Relaxed surfaces of SnTi2O6 (Pbcn)

Miller indices refer to the conventional cell with roughly a = 13.8 Å, b = 5.6 Å, c = 5.0 Å. A slab's termination, or an adsorbate's site, needn't be the most stable one. Unless it was free, the lattice is the bulk crystal's, which may come from another functional.

A (311) slab (96 O, 16 Sn and 32 Ti atoms), relaxed in r2SCAN+rVV10+U:
144
Lattice="7.4939 0 0 2.5447 17.756 0 0 0 25.9509" pbc="T T F"
O 1.564 0.769 7.354
O 4.799 6.737 7.462
O 8.152 12.609 7.575
O 6.02 9.1 7.697
O 2.527 3.303 7.835
O 5.402 11.957 7.845
O 9.178 15.009 7.84
O 8.581 17.751 7.843
O 2.023 5.982 7.898
O 7.253 2.97 8.326
O 3.096 8.788 8.307
Sn 3.099 1.437 8.427
Ti 1.249 4.374 8.417
Ti 6.278 7.412 8.384
Sn 4.566 10.256 8.41
O 2.768 11.365 8.445
O 6.421 14.708 8.406
Ti 7.885 16.199 8.429
O 6.863 5.425 8.501
Ti 2.097 13.362 8.491
Ti 3.435 6.825 8.633
O 6.093 17.163 8.613
Sn 7.581 0.962 8.661
Ti 6.738 12.789 8.694
Sn 1.454 9.914 8.946
Ti 5.771 4.015 9.07
Ti 4.876 15.712 9.089
O 4.768 2.287 9.194
O 8.022 8.134 9.225
O 3.861 14.078 9.294
O 4.163 5.028 9.496
O 3.354 16.823 9.454
O 7.343 10.961 9.552
O 5.168 7.543 9.811
O 1.785 1.57 9.981
O 8.531 13.356 9.967
O 1.476 4.413 10.279
O 8.185 16.21 10.269
O 4.791 10.282 10.419
O 6.693 0.932 10.596
O 2.7 6.789 10.577
O 5.859 12.718 10.63
O 6.251 3.718 10.81
O 2.098 9.672 10.868
O 5.319 15.517 10.852
Ti 5.274 1.989 11.236
Ti 3.259 4.992 11.152
Sn 1.159 7.873 11.249
Ti 4.408 13.691 11.21
O 3.961 0.61 11.324
Ti 6.541 10.921 11.299
Sn 2.458 16.795 11.283
O 7.268 6.372 11.394
O 3.138 12.297 11.439
O 3.561 3.105 11.536
O 6.929 9.059 11.614
O 2.724 14.811 11.667
Ti 2.252 1.69 11.756
Ti 7.786 4.58 11.8
Sn 5.553 7.552 11.777
Ti 8.913 13.405 11.827
Sn 6.87 16.449 11.805
Ti 3.542 10.467 11.858
O 4.654 5.753 12.197
O 7.946 11.724 12.231
O 3.981 17.697 12.227
O 0.792 2.693 12.413
O 7.466 14.508 12.366
O 3.997 8.612 12.476
O 1.9 5.149 12.674
O 5.228 10.99 12.842
O 8.591 16.995 12.825
O 5.612 2.076 13.109
O 4.793 13.827 13.126
O 1.446 7.917 13.277
O 6.843 4.454 13.475
O 2.554 10.373 13.538
O 5.918 16.315 13.585
O 2.894 1.342 13.72
O 1.91 13.125 13.724
O 6.186 7.313 13.754
Ti 7.298 2.6 14.093
Sn 6.515 14.373 14.145
Ti 4.471 17.417 14.124
Sn 5.287 5.515 14.174
Ti 3.054 8.486 14.151
Ti 8.588 11.376 14.195
O 3.912 4.007 14.337
O 3.167 16.011 14.284
O 7.279 9.961 14.415
O 0.209 0.769 14.511
O 3.572 6.694 14.557
O 6.879 12.456 14.627
Ti 4.299 2.145 14.652
Sn 2.187 5.193 14.702
Ti 5.566 11.078 14.715
Sn 3.433 14.027 14.668
Ti 8.977 17.131 14.741
Ti 7.581 8.074 14.799
O 1.248 3.394 15.083
O 4.589 9.348 15.141
O 8.066 15.305 15.099
O 4.981 0.348 15.321
O 8.14 6.277 15.374
O 4.147 12.134 15.355
O 6.049 2.784 15.532
O 1.87 8.653 15.671
O 5.199 14.612 15.682
O 9.055 11.497 15.969
O 4.854 17.466 15.984
O 5.672 5.524 16.14
O 3.497 2.105 16.399
O 6.677 8.038 16.455
O 2.536 13.999 16.497
O 2.818 4.932 16.726
O 9.524 16.744 16.657
O 6.072 10.779 16.757
Ti 5.069 9.051 16.881
Ti 8.509 15.11 16.862
Sn 1.892 3.152 17.005
Ti 4.102 0.277 17.257
Ti 7.405 6.241 17.318
Sn 3.259 12.104 17.29
O 7.291 13.659 17.338
O 3.977 7.641 17.45
O 0.578 1.701 17.506
Sn 6.274 2.81 17.541
Ti 2.097 8.692 17.534
Sn 7.741 11.629 17.524
Ti 5.5 14.623 17.522
O 6.963 16.114 17.545
Ti 3.794 17.46 17.46
O 7.744 4.278 17.644
Ti 4.562 5.655 17.567
O 3.587 10.096 17.625
O 5.438 1.109 18.106
O 1.323 7.084 18.053
O 8.313 9.763 18.116
O 4.803 13.071 18.108
O 4.206 15.813 18.111
O 4.82 3.967 18.254
O 2.688 0.457 18.376
O 6.041 6.329 18.489
O 1.783 12.297 18.597

A (010) slab (48 O, 8 Sn and 16 Ti atoms), relaxed in r2SCAN+rVV10+U:
72
Lattice="5.0076 0 0 0 13.7973 0 0 0 24.7039" pbc="T T F"
O 4.912 1.226 7.327
O 2.599 12.572 7.327
O 2.745 3.406 7.437
O 4.795 5.698 7.37
O 2.716 8.1 7.37
O 4.767 10.391 7.437
Ti 1.259 2.316 7.933
Ti 1.245 11.481 7.933
Sn 1.252 6.899 7.994
Sn 3.756 0 8.481
Ti 3.796 4.544 8.468
Ti 3.716 9.253 8.468
O 2.125 1.108 8.994
O 0.391 3.513 8.957
O 2.279 5.593 9.018
O 0.224 8.204 9.018
O 2.112 10.284 8.957
O 0.379 12.689 8.994
O 4.755 5.635 10.101
O 2.757 8.162 10.101
O 4.588 1.101 10.179
O 2.952 3.545 10.233
O 4.559 10.252 10.233
O 2.923 12.696 10.179
Ti 1.295 4.567 10.546
Ti 1.209 9.231 10.546
Sn 1.252 0 10.616
Sn 3.756 6.899 11.318
Ti 3.796 2.343 11.383
Ti 3.716 11.454 11.383
O 0.461 3.354 11.692
O 2.07 5.797 11.738
O 0.434 8.001 11.738
O 2.043 10.443 11.692
O 2.222 1.29 11.802
O 0.281 12.507 11.802
O 4.726 1.29 12.902
O 2.785 12.507 12.902
O 2.965 3.354 13.012
O 4.574 5.797 12.966
O 2.938 8.001 12.966
O 4.547 10.443 13.012
Ti 1.292 2.343 13.321
Ti 1.212 11.454 13.321
Sn 1.252 6.899 13.385
Sn 3.756 0 14.088
Ti 3.798 4.567 14.157
Ti 3.713 9.231 14.157
O 2.084 1.101 14.525
O 0.449 3.545 14.471
O 2.055 10.252 14.471
O 0.42 12.696 14.525
O 2.251 5.635 14.603
O 0.253 8.162 14.603
O 4.629 1.108 15.71
O 2.895 3.513 15.747
O 4.783 5.593 15.686
O 2.728 8.204 15.686
O 4.616 10.284 15.747
O 2.882 12.689 15.71
Sn 1.252 0 16.223
Ti 1.292 4.544 16.235
Ti 1.212 9.253 16.235
Sn 3.756 6.899 16.71
Ti 3.762 2.316 16.771
Ti 3.749 11.481 16.771
O 0.241 3.406 17.267
O 2.291 5.698 17.334
O 0.213 8.1 17.334
O 2.263 10.391 17.267
O 2.408 1.226 17.377
O 0.095 12.572 17.377

A (110) slab (48 O, 8 Sn and 16 Ti atoms), relaxed in r2SCAN+rVV10+U:
72
Lattice="5.0076 0 0 0 14.8811 0 0 0 24.674" pbc="T T F"
O 2.615 6.671 7.325
O 4.896 14.112 7.325
O 0.499 1.872 8.044
O 2.005 9.313 8.044
O 4.802 4.575 8.113
O 2.709 12.016 8.113
Ti 4.17 0.664 8.21
Ti 3.342 8.104 8.21
Sn 1.209 5.88 8.463
Sn 1.294 13.32 8.463
O 2.376 0.063 8.616
O 0.128 7.503 8.616
O 3.104 2.379 9.038
O 4.407 9.819 9.038
Ti 1.474 1.632 9.602
Ti 4.023 3.922 9.614
Ti 1.03 9.073 9.602
Ti 3.489 11.363 9.614
O 2.385 4.947 9.721
O 0.118 12.387 9.721
O 4.869 0.24 9.861
O 2.642 7.681 9.861
O 0.583 3.08 10.431
O 1.921 10.52 10.431
O 4.895 5.499 10.652
O 2.616 12.939 10.652
O 2.133 0.824 11.309
O 0.371 8.265 11.309
Ti 1.435 4.532 11.538
Sn 3.791 7.026 11.477
Ti 1.069 11.972 11.538
Sn 3.72 14.467 11.477
O 3.104 3.574 11.631
O 4.408 11.015 11.631
O 2.106 6.178 12.189
O 0.398 13.619 12.189
O 4.61 1.262 12.485
O 2.902 8.703 12.485
O 0.6 3.866 13.043
O 1.904 11.307 13.043
Ti 3.939 2.909 13.136
Ti 3.573 10.35 13.136
Sn 1.287 0.414 13.197
Sn 1.217 7.855 13.197
O 4.637 6.617 13.365
O 2.874 14.057 13.365
O 2.391 1.942 14.022
O 0.113 9.383 14.022
O 3.086 4.361 14.243
O 4.425 11.801 14.243
O 2.365 7.2 14.813
O 0.138 14.641 14.813
O 4.889 2.494 14.953
O 2.622 9.934 14.953
Ti 1.519 3.519 15.06
Ti 3.978 5.809 15.071
Ti 0.985 10.959 15.06
Ti 3.534 13.249 15.071
O 0.601 5.062 15.636
O 1.903 12.503 15.636
O 4.879 7.378 16.058
O 2.632 14.818 16.058
Sn 3.713 1.561 16.211
Sn 3.798 9.001 16.211
Ti 1.666 6.777 16.464
Ti 0.838 14.217 16.464
O 2.299 2.865 16.561
O 3.003 5.568 16.63
O 0.205 10.306 16.561
O 4.509 13.009 16.63
O 0.111 0.769 17.349
O 2.393 8.21 17.349

A (100) slab (24 O, 4 Sn and 8 Ti atoms), relaxed in r2SCAN+rVV10+U:
36
Lattice="5.0076 0 0 0 5.5752 0 0 0 28.294" pbc="T T F"
O 0.41 2.296 7.36
O 2.914 3.279 7.36
Ti 3.981 2.13 8.393
Ti 1.477 3.445 8.393
O 4.563 0.63 9.536
O 2.204 2.161 9.478
O 4.708 3.414 9.478
O 2.06 4.945 9.536
Sn 1.205 0.917 10.703
Sn 3.709 4.658 10.703
O 2.912 0.66 11.807
O 0.408 4.915 11.807
O 0.287 2.191 11.989
O 2.79 3.384 11.989
Ti 3.7 1.891 13.037
Ti 1.197 3.684 13.037
O 2.019 2.108 14.046
O 4.523 3.468 14.046
O 4.523 0.68 14.248
O 2.019 4.895 14.248
Ti 1.197 0.896 15.257
Ti 3.7 4.679 15.257
O 2.79 0.596 16.305
O 0.287 4.979 16.305
O 0.408 2.127 16.487
O 2.912 3.448 16.487
Sn 3.709 1.871 17.591
Sn 1.205 3.705 17.591
O 4.708 0.627 18.816
O 2.06 2.157 18.758
O 4.563 3.418 18.758
O 2.204 4.948 18.816
Ti 1.477 0.657 19.901
Ti 3.981 4.918 19.901
O 2.914 0.492 20.934
O 0.41 5.083 20.934

A (310) slab (72 O, 12 Sn and 24 Ti atoms), relaxed in r2SCAN+rVV10+U:
108
Lattice="5.0076 0 0 0 21.682 0 0 0 24.3124" pbc="T T F"
O 0.331 2.393 7.34
O 2.173 13.234 7.34
O 2.172 6.027 7.475
O 0.22 9.592 7.539
O 0.332 16.868 7.475
O 2.284 20.433 7.539
Sn 3.827 1.486 8.139
O 2.917 3.402 8.098
O 4.553 6.984 8.132
O 2.839 10.476 8.104
Sn 3.684 12.327 8.139
O 4.595 14.243 8.098
O 2.958 17.825 8.132
O 4.672 21.317 8.104
Ti 3.573 5.194 8.237
Ti 3.939 16.035 8.237
Ti 3.839 8.76 8.345
Ti 3.672 19.601 8.345
O 2.08 0.994 8.952
O 0.327 4.745 8.975
Ti 1.192 6.526 8.995
O 2.036 8.258 8.977
Ti 1.216 10.057 9.04
O 0.424 11.835 8.952
O 2.177 15.586 8.975
Ti 1.312 17.366 8.995
O 0.467 19.099 8.977
Ti 1.288 20.897 9.04
Sn 1.215 2.942 9.111
Sn 1.289 13.783 9.111
O 2.816 5.601 9.846
O 4.696 16.442 9.846
O 4.571 9.258 9.926
O 2.941 20.099 9.926
O 4.598 1.993 9.958
O 2.913 12.834 9.958
O 0.427 6.719 10.85
O 2.077 17.56 10.85
O 2.179 3.083 10.95
O 2.05 10.279 10.912
O 0.325 13.924 10.95
O 0.454 21.12 10.912
Sn 3.795 5.8 11.629
Sn 3.717 16.641 11.629
O 2.961 0.503 11.75
Ti 3.809 2.212 11.693
O 4.702 4.007 11.73
O 2.95 7.743 11.727
Ti 3.646 9.507 11.679
O 4.551 11.344 11.75
Ti 3.703 13.053 11.693
O 2.81 14.848 11.73
O 4.561 18.584 11.727
Ti 3.865 20.348 11.679
Ti 1.305 0.027 12.619
O 0.457 1.737 12.563
Ti 1.362 3.574 12.633
O 2.058 5.337 12.586
O 0.306 9.073 12.583
Ti 1.199 10.868 12.619
O 2.047 12.577 12.563
Ti 1.142 14.415 12.633
O 0.446 16.178 12.586
O 2.198 19.914 12.583
Sn 1.213 7.281 12.684
Sn 1.291 18.122 12.684
O 2.958 2.802 13.4
O 2.829 9.997 13.362
O 4.554 13.643 13.4
O 4.683 20.838 13.362
O 4.581 6.361 13.463
O 2.93 17.202 13.463
O 2.094 0.246 14.355
O 0.437 3.822 14.387
O 0.41 11.087 14.355
O 2.067 14.663 14.387
O 2.192 7.48 14.466
O 0.312 18.321 14.466
Sn 3.793 10.139 15.201
Sn 3.719 20.98 15.201
Ti 3.791 3.024 15.273
O 2.971 4.823 15.336
Ti 3.815 6.555 15.317
O 4.681 8.335 15.338
Ti 3.72 13.865 15.273
O 4.54 15.664 15.336
Ti 3.696 17.396 15.317
O 2.831 19.176 15.338
O 4.583 1.245 15.361
O 2.928 12.086 15.361
Ti 1.168 4.321 15.968
Ti 1.335 15.162 15.968
Ti 1.435 7.887 16.076
Ti 1.069 18.728 16.076
Sn 1.323 0.753 16.174
O 2.168 2.605 16.208
O 0.454 6.097 16.181
O 2.091 9.678 16.214
Sn 1.181 11.594 16.174
O 0.335 13.446 16.208
O 2.05 16.938 16.181
O 0.413 20.519 16.214
O 4.787 3.488 16.774
O 2.836 7.054 16.838
O 2.724 14.329 16.774
O 4.675 17.895 16.838
O 4.677 10.687 16.972
O 2.835 21.528 16.972
